Relaxed structures: Pm-3m SrTiO3(110) on R-3m Sr3V2O8(01-12)

2 cells of SrTiO3(110) on 1 of Sr3V2O8(01-12), with [1-10] along [2-1-10]; the film is strained by +1.1% and −4.6% in the plane and +1.2% along its normal. The learned potential PET-MAD placed the film on the substrate, for up to three pairs of terminations. DFT then relaxed up to 6 Å on each side of the interface, with the rest of the substrate held and the rest of the film rigid, and the same atoms of each slab alone.

The strained slab of Pm-3m SrTiO3(110) alone (42 O, 14 Sr and 14 Ti atoms), relaxed in r2SCAN+rVV10:
70
Lattice="5.5787 0 0 0 7.4446 0 0 0 32" pbc="T T F"
O 0.635 2.049 6.522
O 0.635 5.771 6.522
O 4.253 0.188 7.313
O 4.253 3.91 7.313
Ti 4.79 2.049 7.515
Ti 4.79 5.771 7.515
Sr 1.808 0.188 7.653
Sr 1.808 3.91 7.653
O 2.967 2.049 8.964
O 2.967 5.771 8.964
O 0.146 2.049 9.085
O 0.146 5.771 9.085
O 1.583 0.188 10.387
Sr 4.512 0.188 10.43
Ti 1.755 2.049 10.398
O 1.583 3.91 10.387
Sr 4.512 3.91 10.43
Ti 1.755 5.771 10.398
O 0.268 2.049 11.836
O 3.063 2.049 11.78
O 0.268 5.771 11.836
O 3.063 5.771 11.78
Sr 1.685 0.187 13.202
O 4.474 0.187 13.202
Ti 4.474 2.049 13.202
Sr 1.685 3.91 13.202
O 4.474 3.91 13.202
Ti 4.474 5.771 13.202
O 0.29 2.049 14.599
O 3.08 2.049 14.599
O 0.29 5.771 14.599
O 3.08 5.771 14.599
O 1.685 0.187 15.995
Sr 4.474 0.187 15.995
Ti 1.685 2.049 15.995
O 1.685 3.91 15.995
Sr 4.474 3.91 15.995
Ti 1.685 5.771 15.995
O 0.29 2.049 17.392
O 3.08 2.049 17.392
O 0.29 5.771 17.392
O 3.08 5.771 17.392
Sr 1.685 0.187 18.789
O 4.474 0.187 18.789
Ti 4.474 2.049 18.789
Sr 1.685 3.91 18.789
O 4.474 3.91 18.789
Ti 4.474 5.771 18.789
O 0.29 2.049 20.185
O 3.08 2.049 20.185
O 0.29 5.771 20.185
O 3.08 5.771 20.185
O 1.62 0.188 21.603
Sr 4.548 0.187 21.558
Ti 1.788 2.05 21.593
O 1.62 3.911 21.603
Sr 4.548 3.91 21.558
Ti 1.788 5.772 21.593
O 0.189 2.048 22.924
O 0.189 5.77 22.924
O 3.009 2.05 23.016
O 3.009 5.773 23.016
Sr 1.851 0.189 24.334
Sr 1.851 3.912 24.334
Ti 4.837 2.05 24.491
Ti 4.837 5.772 24.491
O 4.29 0.19 24.699
O 4.29 3.912 24.699
O 0.681 2.05 25.486
O 0.681 5.772 25.486
